Relaxed surfaces of SiAs2Te4 (P42/m)

Miller indices refer to the conventional cell with roughly a = 5.9 Å, c = 13.5 Å. A slab's termination, or an adsorbate's site, needn't be the most stable one. Unless it was free, the lattice is the bulk crystal's, which may come from another functional.

A (100) slab (8 As, 4 Si and 16 Te atoms), relaxed in r2SCAN+rVV10 with the first 10 atoms held:
28
Lattice="5.969 0 0 0 13.4456 0 0 0 23.7661" pbc="T T F"
Te 4.434 4.769 10.322
Te 4.434 8.677 10.322
Te 1.424 1.954 10.433
Te 1.424 11.492 10.433
As 0.172 6.723 10.667
As 5.797 6.723 13.099
Te 4.545 1.954 13.333
Te 4.545 11.492 13.333
Te 1.535 4.769 13.444
Te 1.535 8.677 13.444
Te 4.612 1.942 7.34
Te 4.612 11.503 7.34
Te 1.412 4.784 7.363
Te 1.412 8.662 7.363
As 5.776 6.723 8.045
As 1.767 0 8.73
Si 0.028 3.352 8.881
Si 0.028 10.094 8.881
As 4.207 0 9.034
As 1.762 0 14.732
Si 5.941 3.352 14.885
Si 5.941 10.094 14.885
As 4.202 0 15.036
As 0.193 6.723 15.721
Te 1.357 1.942 16.426
Te 4.557 4.784 16.403
Te 4.557 8.662 16.403
Te 1.357 11.503 16.426

A (120) slab (16 As, 8 Si and 32 Te atoms), relaxed in r2SCAN+rVV10 with the first 24 atoms held:
56
Lattice="13.4456 0 0 0 13.347 0 0 0 26.1881" pbc="T T F"
Te 1.954 4.629 11.023
Te 11.492 4.629 11.023
Te 4.769 11.413 11.05
Te 8.677 11.413 11.05
Si 3.361 2.669 11.759
Si 10.084 2.669 11.759
Te 1.954 0.709 12.495
Te 11.492 0.709 12.495
Te 4.769 7.272 12.469
Te 8.677 7.272 12.469
As 0 4.174 12.704
As 6.723 8.953 12.924
As 6.723 1.725 13.264
As 0 6.503 13.484
Te 4.769 3.405 13.719
Te 8.677 3.405 13.719
Te 1.954 9.968 13.693
Te 11.492 9.968 13.693
Si 3.361 8.008 14.429
Si 10.084 8.008 14.429
Te 4.769 12.611 15.138
Te 8.677 12.611 15.138
Te 1.954 6.048 15.165
Te 11.492 6.048 15.165
Te 4.782 9.961 7.164
Te 8.664 9.961 7.164
As 6.723 11.481 8.044
Te 1.955 12.579 8.292
Te 11.491 12.579 8.292
As 0 9.736 8.423
Si 3.343 10.651 9.119
Si 10.103 10.651 9.119
Te 1.934 8.654 9.745
Te 11.511 8.654 9.745
Te 4.786 2.121 9.779
Te 8.659 2.121 9.779
As 0 12.086 9.944
As 6.723 10.017 9.998
As 0 1.199 10.864
As 6.723 3.187 11.19
As 6.723 7.491 14.998
As 0 9.479 15.324
As 6.723 0.661 16.19
As 0 11.938 16.244
Te 1.934 2.023 16.443
Te 11.511 2.023 16.443
Te 4.786 8.556 16.409
Te 8.659 8.556 16.409
Si 3.343 0.027 17.069
Si 10.103 0.027 17.069
As 0 0.942 17.765
Te 1.955 11.445 17.896
Te 11.491 11.445 17.896
As 6.723 12.544 18.144
Te 4.782 0.716 19.024
Te 8.664 0.716 19.024

A (210) slab (16 As, 8 Si and 32 Te atoms), relaxed in r2SCAN+rVV10 with the first 28 atoms held:
56
Lattice="13.4456 0 0 0 13.347 0 0 0 26.2872" pbc="T T F"
As 6.723 11.315 10.798
Te 1.954 10.09 11.149
Te 11.492 10.09 11.149
Te 4.769 3.329 11.222
Te 8.677 3.329 11.222
As 0 6.998 11.172
Si 3.361 5.339 11.809
Si 10.084 5.339 11.809
As 0 3.68 12.446
Te 4.769 7.348 12.396
Te 8.677 7.348 12.396
Te 1.954 0.587 12.469
Te 11.492 0.587 12.469
As 6.723 12.71 12.82
As 6.723 5.976 13.468
As 0 1.659 13.841
Te 1.954 4.752 13.818
Te 11.492 4.752 13.818
Te 4.769 11.338 13.891
Te 8.677 11.338 13.891
Si 3.361 0 14.478
Si 10.084 0 14.478
Te 4.769 2.009 15.066
Te 8.677 2.009 15.066
Te 1.954 8.595 15.138
Te 11.492 8.595 15.138
As 0 11.688 15.115
As 6.723 7.371 15.489
Te 1.911 11.538 7.279
Te 11.534 11.538 7.279
As 6.723 10.446 8.289
Te 4.771 8.735 8.453
Te 8.675 8.735 8.453
As 0 11.898 8.972
Si 3.354 10.681 9.147
Si 10.091 10.681 9.147
As 0 9.107 9.717
Te 1.934 5.888 9.823
Te 11.511 5.888 9.823
Te 4.753 12.698 9.768
Te 8.693 12.698 9.768
As 6.723 5.023 10.977
As 6.723 0.315 15.31
Te 4.753 5.988 16.519
Te 8.693 5.988 16.519
Te 1.934 12.798 16.464
Te 11.511 12.798 16.464
As 0 9.579 16.571
Si 3.354 8.005 17.14
Si 10.091 8.005 17.14
As 0 6.788 17.315
Te 4.771 9.951 17.834
Te 8.675 9.951 17.834
As 6.723 8.24 17.998
Te 1.911 7.148 19.009
Te 11.534 7.148 19.009

A (201) slab (16 As, 8 Si and 32 Te atoms), relaxed in r2SCAN+rVV10 with the first 28 atoms held:
56
Lattice="5.969 0 0 0 27.5457 0 0 0 27.8476" pbc="T T F"
Te 4.545 27.199 11.392
Te 1.424 13.408 11.475
Si 0 21.677 11.739
Te 4.434 16.18 11.977
Te 1.535 2.377 12.11
As 5.797 4.359 12.197
As 1.769 24.996 12.299
As 4.2 24.922 12.635
As 0.172 18.013 12.737
Te 4.434 19.995 12.824
Te 1.535 6.192 12.957
Si 0 0.695 13.195
Te 4.545 8.964 13.459
Te 1.424 22.719 13.542
Te 4.545 12.779 14.306
Te 1.424 26.534 14.389
Si 0 7.258 14.652
Te 4.434 1.76 14.89
Te 1.535 15.503 15.024
As 5.797 17.486 15.111
As 1.769 10.577 15.213
As 4.2 10.502 15.548
As 0.172 3.593 15.65
Te 4.434 5.575 15.737
Te 1.535 19.319 15.871
Si 0 13.821 16.109
Te 4.545 22.09 16.372
Te 1.424 8.299 16.455
Te 0.684 6.667 7.418
Te 4.549 10.262 7.486
Te 4.628 14.078 8.423
Si 5.756 8.512 8.789
Te 1.415 16.835 9.097
As 1.763 11.886 9.35
As 4.215 11.782 9.591
Te 1.391 20.633 9.933
As 0.625 5.909 10.184
As 5.777 18.578 10.173
Si 0.025 15.102 10.258
Te 4.31 7.141 10.388
Te 1.424 9.568 10.485
Te 4.603 23.407 10.55
Te 1.366 12.091 17.297
Te 4.545 25.93 17.362
Te 1.659 0.811 17.46
Si 5.944 20.396 17.59
As 5.344 2.043 17.664
As 0.192 16.92 17.675
Te 4.578 14.865 17.915
As 1.754 23.717 18.257
As 4.206 23.612 18.497
Te 4.554 18.663 18.751
Si 0.213 26.986 19.058
Te 1.341 21.42 19.424
Te 5.285 1.286 20.43
Te 1.42 25.237 20.362
